Relaxed structures: amorphous Sn62Ga28Al10 oxide

A learned potential made each cell by melting and quenching, and DFT then relaxed it at 0 K.

A cell of the glass, with its volume free (Al4Ga10O65Sn22), relaxed in r2SCAN+rVV10:
101
Lattice="10.7002 0 0 0 10.7002 0 0 0 10.7002" pbc="T T T"
O 1.559 10.146 0.042
O 7.697 0.712 0.242
O 3.062 7.55 0.22
O 8.134 7.401 0.259
Ga 8.028 9.282 0.359
O 0.268 6.833 0.539
O 2.801 2.113 0.575
Sn 2.221 3.987 0.552
Al 9.361 6.166 0.75
O 0.27 3.725 0.865
Sn 5.694 0.899 0.987
Sn 4.671 8.44 1.012
O 9.683 9.791 1.032
O 5.734 2.957 1.09
O 4.029 10.421 1.21
O 5.627 6.776 1.359
Ga 9.161 0.93 1.545
O 6.417 9.584 1.488
Sn 2.202 0.663 1.744
O 8.678 2.675 1.856
O 2.569 5.013 2.17
O 0.229 0.997 2.346
Ga 10.123 3.688 2.504
O 9.337 5.392 2.452
Ga 6.958 3.136 2.592
O 6.801 5.009 2.766
O 6.193 1.274 2.904
O 3.957 7.837 2.925
O 1.818 9.741 2.897
Sn 10.4 9.76 3.108
O 8.534 10.566 3.135
O 2.963 2.07 3.27
Sn 5.466 6.412 3.291
O 0.222 7.795 3.29
Sn 2.199 7.901 3.668
Sn 6.63 10.116 3.737
Sn 2.466 4.188 3.941
O 0.545 3.549 4.015
Al 8.145 5.26 3.987
O 7.902 3.419 4.24
O 6.313 8.18 4.176
O 4.242 5.154 4.355
O 8.552 7.13 4.367
O 4.677 10.321 4.52
O 1.64 6.105 4.602
Ga 10.343 6.751 4.758
Sn 3.966 1.483 4.878
O 0.016 9.875 5.094
O 6.498 5.767 5.199
O 5.596 2.584 5.265
O 9.476 5.182 5.295
O 7.162 0.232 5.5
O 9.567 1.922 5.541
O 2.878 8.121 5.597
O 3.215 3.302 5.707
Ga 0.543 0.781 5.837
O 2.571 0.385 5.851
Sn 7.578 2.202 5.856
Sn 7.34 7.415 5.973
Sn 10.405 3.679 6.096
Sn 5.17 4.418 6.174
O 0.238 7.497 6.411
Sn 3.99 9.56 6.393
O 0.997 2.321 6.74
Sn 2.069 6.591 6.69
O 8.512 8.917 6.698
O 1.335 4.772 6.837
O 5.813 8.53 6.838
O 7.013 3.889 6.984
Al 10.254 9.039 7.004
O 4.039 5.917 7.178
O 5.099 0.37 7.277
O 10.543 0.071 7.398
Sn 6.994 10.114 7.435
Sn 2.436 3.239 7.729
O 7.821 1.181 7.75
O 7.829 6.495 7.808
O 9.491 3.83 7.924
O 4.434 3.361 8.005
O 3.204 9.493 8.29
Al 7.929 4.714 8.419
O 2.375 1.397 8.701
O 2.181 6.888 8.67
Ga 3.948 0.425 8.786
O 0.106 8.938 8.833
Sn 0.706 0.3 9.148
O 7.515 9.259 9.228
O 1.452 3.971 9.348
O 6.065 5.457 9.255
Sn 4.12 6.455 9.259
Ga 8.229 1.69 9.43
Ga 7.088 7.287 9.379
O 7.382 3.284 9.514
Ga 10.316 3.776 9.691
O 5.322 7.998 9.689
O 5.192 1.34 9.798
O 10.071 1.728 9.839
Sn 5.442 3.541 9.845
O 9.055 5.111 10.037
Sn 1.287 8.061 10.162
O 3.833 4.732 10.305

A cell of the glass, with its volume free (Al4Ga10O65Sn22), relaxed in r2SCAN+rVV10:
101
Lattice="10.7967 0 0 0 10.7967 0 0 0 10.7967" pbc="T T T"
O 2.682 0.873 0.081
O 1.982 6.803 0.098
O 0.085 4.009 0.205
O 9.47 8.979 0.248
Sn 1.337 2.497 0.304
O 10.587 0.95 0.458
O 7.493 3.478 0.532
O 7.884 0.776 0.939
O 5.347 10.123 0.932
O 7.213 7.612 1.023
Ga 5.489 8.322 1.132
Ga 2.787 0.013 1.666
Ga 10.359 4.389 1.834
O 3.574 5.741 1.82
Ga 9.469 0.983 1.986
O 3.051 8.986 2.048
O 2.119 2.825 2.129
Sn 1.987 7.17 2.061
Sn 6.27 0.542 2.168
Al 7.626 6.536 2.303
O 5.523 2.426 2.439
O 8.743 5.125 2.382
Sn 7.27 3.561 2.542
O 6.296 5.36 2.477
O 0.519 5.784 2.619
O 10.149 2.65 2.719
O 1.316 0.37 2.803
O 5.305 7.797 2.925
O 0.542 8.267 3.008
O 4.117 0.389 3.08
O 9.533 10.389 3.262
O 7.814 1.656 3.358
Sn 4.699 5.913 3.542
O 8.427 7.589 3.477
Sn 1.11 2.247 3.742
O 6.438 10.001 3.698
Sn 4.176 9.288 3.793
O 2.988 6.988 3.927
Ga 4.47 2.163 4.013
Sn 10.254 6.831 3.994
Sn 0.538 9.956 4.205
O 4.269 4.122 4.284
Sn 8.212 9.415 4.461
O 7.291 3.795 4.665
O 0.916 4.081 4.743
O 2.822 2.133 4.888
O 2.32 9.419 4.954
O 6.132 6.297 5.121
O 0.42 0.947 5.267
O 9.159 5.651 5.302
O 10.064 8.674 5.325
O 5.551 1.541 5.413
Sn 7.655 1.967 5.489
O 0.79 6.639 5.542
O 4.495 8.516 5.594
Sn 2.792 4.022 5.675
Al 7.456 5.226 5.67
O 8.385 0.097 5.907
Sn 2.579 7.61 5.885
Al 5.953 7.75 6.118
O 7.52 8.469 6.146
Ga 10.493 4.488 6.225
O 3.534 5.851 6.225
O 9.598 2.803 6.336
O 1.458 3.438 7.104
Sn 0.206 1.656 7.245
Sn 10.449 7.425 7.158
O 4.162 3.566 7.342
O 7.125 2.065 7.389
O 6.948 5.052 7.369
Sn 5.283 1.374 7.589
O 1.559 7.937 7.627
O 5.844 10.196 7.572
O 10.262 5.563 7.71
O 5.506 7.343 7.732
Sn 7.845 9.906 7.698
Sn 4.915 5.426 7.808
O 3.325 1.235 8.045
O 0.682 10.692 8.055
O 9.49 8.764 8.233
Ga 2.695 2.993 8.544
O 3.248 6.111 8.797
O 3.553 9.266 8.815
O 8.836 0.441 8.919
Ga 5.289 8.742 8.987
O 1.074 2.118 9.115
O 8.749 3.236 9.079
Ga 2.449 10.76 9.159
Sn 7.663 4.799 9.449
Ga 2.363 7.878 9.385
O 7.092 8.928 9.394
O 5.772 1.526 9.576
O 5.589 4.957 9.688
O 8.587 6.403 9.858
Sn 10.396 10.187 9.858
Sn 7.666 1.827 9.956
O 1.421 9.402 10.144
O 2.947 3.696 10.242
Al 8.216 7.996 10.404
O 4.686 7.537 10.509
Sn 3.747 5.538 10.648

A cell of the glass, with its volume free (Al3Ga11O67Sn23), relaxed in r2SCAN+rVV10:
104
Lattice="10.8098 0 0 0 10.8098 0 0 0 10.8098" pbc="T T T"
O 6.802 6.018 0.022
O 6.617 0.213 0.093
O 6.82 3.101 0.173
O 9.612 1.796 0.303
Ga 3.119 3.881 0.495
Sn 1.364 10.255 0.632
O 1.268 6.496 0.651
O 8.862 4.383 0.841
O 0.99 3.81 0.926
Sn 5.163 9.829 0.912
O 9.855 10.064 0.925
O 3.314 10.704 0.9
O 3.898 5.648 0.977
Sn 10.523 5.376 1.223
O 7.142 8.247 1.256
Sn 5.668 6.557 1.495
O 4.444 8.096 1.817
O 1.068 0.941 1.911
Sn 7.471 3.443 2.006
Sn 2.651 7.065 2.022
O 3.395 2.957 2.056
O 1.524 8.765 2.057
O 9.648 6.905 2.307
Sn 9.947 0.739 2.522
Sn 8.7 8.76 2.478
O 5.073 0.219 2.614
O 6.583 5.187 2.584
Sn 3.152 1.138 2.686
O 7.974 10.701 2.764
O 9.057 2.512 2.861
O 0 4.835 3.29
O 2.726 5.456 3.298
O 6.337 2.614 3.37
O 10.198 9.681 3.462
Sn 6.505 0.718 3.998
O 8.001 7.575 4.043
O 2.701 7.825 4.109
O 2.428 10.662 4.091
Sn 9.489 6.101 4.217
O 5.342 6.898 4.174
Sn 1.142 9.043 4.199
Sn 1.638 4.085 4.308
O 10.725 1.388 4.366
O 8.228 4.494 4.445
Ga 6.289 5.094 4.422
O 2.516 2.334 4.468
Sn 9.345 2.733 4.892
O 4.715 4.391 5.026
Sn 3.607 6.291 5.047
O 10.748 7.447 5.018
O 6.057 9.82 4.977
Ga 1.487 0.966 5.374
O 7.968 1.323 5.359
O 4.977 1.292 5.472
Sn 6.589 7.964 5.459
O 0.184 3.661 5.693
O 2.217 5.171 5.903
O 0.707 10.037 5.908
Al 4.839 2.976 6.086
O 6.712 5.972 6.086
O 9.382 5.74 6.558
Ga 9.803 7.595 6.647
O 8.222 8.529 6.566
Ga 5.302 10.718 6.7
O 6.444 3.077 6.852
O 8.933 3.111 6.896
Ga 7.687 4.619 6.918
O 3.826 6.821 6.968
Al 7.695 1.72 7.14
O 5.493 8.848 7.2
O 1.63 1.262 7.251
O 3.562 3.281 7.265
Ga 10.509 4.335 7.43
O 7.015 0.087 7.502
O 2.857 9.746 7.748
O 0.063 8.228 7.92
Sn 0.883 10.182 7.941
Sn 2.956 5.171 8.035
O 0.891 5.589 8.146
Ga 7.259 9.087 8.091
O 4.695 0.885 8.322
O 9.983 0.259 8.426
Sn 3.932 8.273 8.439
Sn 2.95 1.946 8.677
O 7.045 7.271 8.687
O 7.647 4.687 8.756
O 4.743 5.173 8.919
O 7.809 1.848 9.021
O 10.201 3.567 9.167
Al 6.303 5.74 9.162
O 2.72 6.94 9.3
O 2.252 3.763 9.509
Sn 0.724 7.156 9.515
O 8.288 9.207 9.628
Sn 5.898 1.71 9.812
Ga 8.48 3.502 9.949
O 1.147 9.16 9.865
O 1.483 1.115 9.954
O 5.045 8.819 9.994
Sn 8.9 0.219 10.085
O 4.158 2.436 10.319
Ga 8.019 7.462 10.338
Ga 0.45 2.638 10.401
O 9.738 6.672 10.357

A cell of the glass, with its volume free (Al4Ga10O67Sn23), relaxed in r2SCAN+rVV10:
104
Lattice="10.7816 0 0 0 10.7816 0 0 0 10.7816" pbc="T T T"
O 9.661 0.03 0.024
O 4.178 4.287 0.175
Sn 10.685 4.349 0.184
Ga 1.38 8.453 0.302
Sn 2.711 2.854 0.404
O 9.182 3.073 0.767
Sn 6.56 9.672 0.8
O 4.524 1.933 0.945
O 2.013 1.097 1.161
O 10.437 8.521 1.161
O 9.589 5.549 1.438
O 2.738 9.316 1.533
O 1.16 3.521 1.586
Ga 5.377 3.649 1.585
O 1.685 6.936 1.587
O 6.569 5.13 1.664
Ga 9.752 10.158 1.804
O 4.291 6.705 1.867
O 6.881 2.621 2.04
O 6.687 8.061 1.985
Ga 8.168 4.176 2.056
O 7.932 10.343 2.17
O 5.426 10.702 2.271
Sn 3.442 0.266 2.379
Sn 10.56 7.027 2.548
Ga 0.984 1.869 2.648
Al 5.985 6.524 2.649
O 3.948 3.867 2.689
O 0.251 0.057 2.954
Sn 3.055 7.902 2.995
Sn 6.859 1.028 3.333
O 9.44 8.646 3.622
O 2.591 1.606 3.695
O 7.556 6.495 3.795
O 1.139 8.054 3.847
O 8.378 4.032 3.918
Sn 7.413 8.524 3.867
O 8.644 1.345 3.976
O 10.614 5.704 4.025
O 5.34 7.782 4.02
O 3.47 9.754 4.024
O 0.235 2.784 4.079
O 5.498 2.029 4.597
Al 9.364 2.749 4.631
Sn 4.225 3.677 4.575
O 5.625 5.199 4.631
O 3.158 6.607 4.671
Sn 0.149 9.658 4.741
O 6.69 10.196 4.702
Al 7.526 5.128 5.034
O 2.321 4.076 5.055
Sn 1.379 5.854 5.152
Ga 1.504 2.347 5.388
O 10.67 0.659 5.676
Sn 4.899 6.874 5.71
O 7.608 8.188 5.972
Sn 3.523 10.203 6.01
O 1.71 9.429 6.052
O 2.764 1.257 6.325
O 8.73 5.731 6.321
O 9.572 3.006 6.39
O 7.098 3.868 6.437
O 10.303 8.582 6.439
O 7.631 1.068 6.554
Sn 5.975 2.164 6.604
O 4.458 3.516 6.615
Al 9.046 7.41 6.73
O 4.124 8.398 6.788
Sn 7.021 9.939 6.806
O 5.2 0.232 6.964
O 1.113 6.139 7.052
O 1.28 3.028 7.226
Sn 9.541 1.142 7.295
O 5.767 6.21 7.336
Ga 0.902 9.315 7.745
Sn 8.613 4.223 7.814
Ga 5.213 4.546 8.121
O 8.679 10.199 8.074
Sn 2.011 1.422 8.24
O 0.367 0.359 8.288
O 6.205 8.856 8.292
O 2.796 10.114 8.275
Sn 1.499 4.708 8.383
O 8.816 7.454 8.457
O 5.909 2.691 8.623
O 3.509 5.19 8.656
O 8.87 2.336 8.814
Sn 4.244 8.786 8.905
O 10.194 4.776 8.98
O 7.126 5.034 9.071
Sn 6.97 7.076 9.089
O 3.473 1.89 9.412
O 0.342 8.719 9.427
Ga 9.298 9.192 9.564
O 1.243 2.954 9.756
Sn 5.282 1.312 9.949
O 2.759 7.857 9.93
O 5.168 7.18 9.978
O 1.522 5.467 10.307
O 4.898 10.108 10.349
O 7.766 8.54 10.441
Ga 8.712 1.594 10.5
O 7.06 0.732 10.569
Sn 3.484 6.155 10.762

A cell of the glass, with its volume free (Al4Ga10O65Sn22), relaxed in r2SCAN+rVV10:
101
Lattice="10.661 0 0 0 10.661 0 0 0 10.661" pbc="T T T"
Al 6.424 2.767 0.204
Sn 1.486 3.649 0.222
O 6.279 4.647 0.309
Ga 2.451 0.029 0.673
Sn 9.666 6.392 0.708
Sn 9.679 9.829 0.747
O 6.404 0.915 0.831
Al 4.433 4.706 1.046
O 4.664 2.931 1.141
O 7.64 6.851 1.235
O 2.665 4.887 1.402
O 0.813 10.548 1.544
O 9.119 0.824 1.726
O 3.157 7.719 1.684
Ga 4.835 1.236 1.824
O 7.33 2.92 1.79
O 0.536 2.989 1.877
O 9.156 4.749 1.882
Sn 7.202 4.886 2.228
O 0.36 6.314 2.256
O 3.507 10.639 2.257
O 5.257 5.506 2.425
O 9.441 8.638 2.435
Ga 2.152 6.475 2.712
Ga 7.656 1.348 2.838
O 5.897 8.697 2.768
Sn 0.056 1.274 2.922
Sn 10.659 4.497 3.2
Sn 4.003 8.885 3.218
O 5.756 1.257 3.424
Sn 7.693 8.241 3.602
O 7.589 6.188 3.806
Ga 0.081 8.76 3.82
O 1.756 8.037 3.886
O 7.896 10.306 3.927
O 9.13 1.975 4.052
O 1.744 5.153 4.051
Ga 4.909 5.56 4.206
O 0.861 2.684 4.329
O 6.824 3.626 4.265
O 4.126 3.876 4.277
O 3.886 7.071 4.313
O 0.699 10.522 4.264
O 9.514 7.959 4.925
Sn 5.307 2.39 4.999
O 9.697 4.521 4.962
O 3.485 9.658 5.07
Sn 2.401 3.682 5.269
O 3.277 1.812 5.396
Sn 7.748 4.848 5.489
Ga 10.003 2.622 5.64
O 6.79 8.65 5.574
Al 7.361 10.331 5.587
O 5.833 5.671 5.741
Sn 2.025 0.283 5.862
Sn 2.78 7.865 5.913
O 6.221 0.939 6.03
O 1.189 6.712 6.378
Ga 9.875 6.961 6.502
O 0.298 1.181 6.575
O 8.111 6.341 6.682
O 1.082 3.578 6.817
O 3.296 4.943 6.782
O 8.415 0.164 6.94
O 5.713 3.238 6.883
O 8.566 3.172 6.923
Sn 6.176 7.264 6.921
O 1.731 9.312 7.035
O 4.241 7.704 7.261
Sn 7.059 1.837 7.71
O 10.221 5.436 7.764
O 9.813 8.307 7.798
Sn 1.538 5.356 7.9
O 2.665 1.219 7.988
Ga 1.033 2.053 8.036
Sn 4.597 4.353 8.245
O 6.043 5.685 8.344
O 7.068 8.048 8.523
Sn 8.386 9.6 8.542
O 6.627 0.156 8.743
Sn 0.781 8.773 8.838
Sn 9.242 4.141 8.958
O 1.961 7.039 9
O 2.606 4.075 9.133
O 5.052 2.648 9.289
Al 3.656 1.542 9.419
O 0.029 2.748 9.364
O 7.694 2.819 9.427
O 10.199 10.365 9.409
O 8.453 5.781 9.771
Sn 6.594 6.616 10.105
O 2.269 9.294 10.099
O 0.179 5.057 10.315
O 4.34 5.869 10.255
Sn 3.433 7.639 10.318
O 4.237 0.206 10.387
O 5.324 8.314 10.438
Ga 6.039 10.099 10.391
O 7.906 9.417 10.543
O 2.334 1.816 10.629
O 10.453 8.069 10.613

A cell of the glass, with its volume free (Al3Ga9O62Sn22), relaxed in r2SCAN+rVV10:
96
Lattice="10.5454 0 0 0 10.5454 0 0 0 10.5454" pbc="T T T"
Sn 2.098 2.904 0.081
O 10.129 9.007 0.091
O 9.896 2.174 0.522
Sn 5.494 4.98 0.728
O 4.878 6.911 0.65
Sn 1.04 7.828 0.766
O 6.332 3.311 1.182
O 5.452 9.661 1.176
O 7.196 6.203 1.455
Sn 6.546 8.102 1.64
Ga 4.216 0.551 1.728
O 3.256 2.183 1.704
O 1.198 3.797 1.712
O 9.082 4.288 1.764
O 10.399 6.754 2.098
O 2.432 7.172 2.193
O 4.143 4.834 2.439
Ga 8.757 5.941 2.391
Sn 9.929 2.638 2.517
Al 6.604 2.519 2.655
O 2.957 10.134 2.769
O 5.642 1.066 2.882
O 7.73 9.248 2.983
O 8.19 1.862 3.081
Sn 2.645 3.495 3.092
O 0.278 9.062 3.128
Ga 3.999 6.481 3.253
O 0.934 1.787 3.415
O 5.609 7.431 3.428
Ga 1.232 0.022 3.634
Sn 1.109 7.009 3.694
O 8.469 6.764 4.023
Ga 6.704 10.494 3.951
O 1.389 4.98 4.136
O 6.439 3.354 4.234
Ga 9.25 8.668 4.287
Ga 3.513 9.385 4.344
O 9.437 3.52 4.573
O 2.983 7.582 4.578
O 3.658 2.775 4.659
O 4.179 5.43 4.94
O 5.132 9.937 4.982
Al 7.9 2.708 5.106
Sn 6.788 7.071 5.173
O 7.509 0.951 5.335
Al 5.227 4.05 5.314
O 0.166 7.534 5.333
O 2.082 10.183 5.277
O 7.745 8.786 5.546
O 10.002 10.017 5.596
Sn 0.348 4.245 5.757
O 6.57 5.271 5.972
O 1.109 2.505 6.231
O 5.234 7.593 6.338
Sn 2.969 2.118 6.501
Sn 3.45 6.513 6.465
Sn 0.907 8.995 6.723
O 4.549 3.415 6.845
O 1.795 5.341 6.844
Sn 8.407 10.419 6.778
O 7.577 3.114 6.852
Sn 4.966 9.442 6.973
O 9.769 4.997 7.21
O 2.827 8.33 7.164
O 3.758 0.455 7.308
Sn 7.689 4.953 7.74
O 6.65 10.108 7.773
O 9.316 1.39 7.93
O 7.762 6.908 7.857
O 0.237 7.612 8.101
O 1.127 10.386 8.177
O 3.959 6.022 8.303
O 9.196 9.494 8.325
Sn 0.696 5.727 8.55
Ga 7.813 2.171 8.709
O 2.906 2.367 8.662
Sn 4.754 3.33 8.828
O 6.016 1.819 8.868
O 4.65 9.094 8.969
Sn 2.826 0.081 9.223
O 6.066 4.806 9.21
Sn 8.889 7.79 9.25
O 8.364 3.81 9.292
O 0.736 3.952 9.529
Sn 10.047 0.402 9.677
Sn 3.684 7.404 9.664
Sn 6.204 10.359 9.864
O 9.725 6.084 10.014
O 7.976 0.745 10.12
O 1.895 6.461 10.074
O 7.301 8.52 10.326
O 4.319 0.777 10.374
O 1.426 0.962 10.435
O 3.781 4.122 10.387
O 2.55 8.933 10.439
Ga 9.655 4.065 10.519
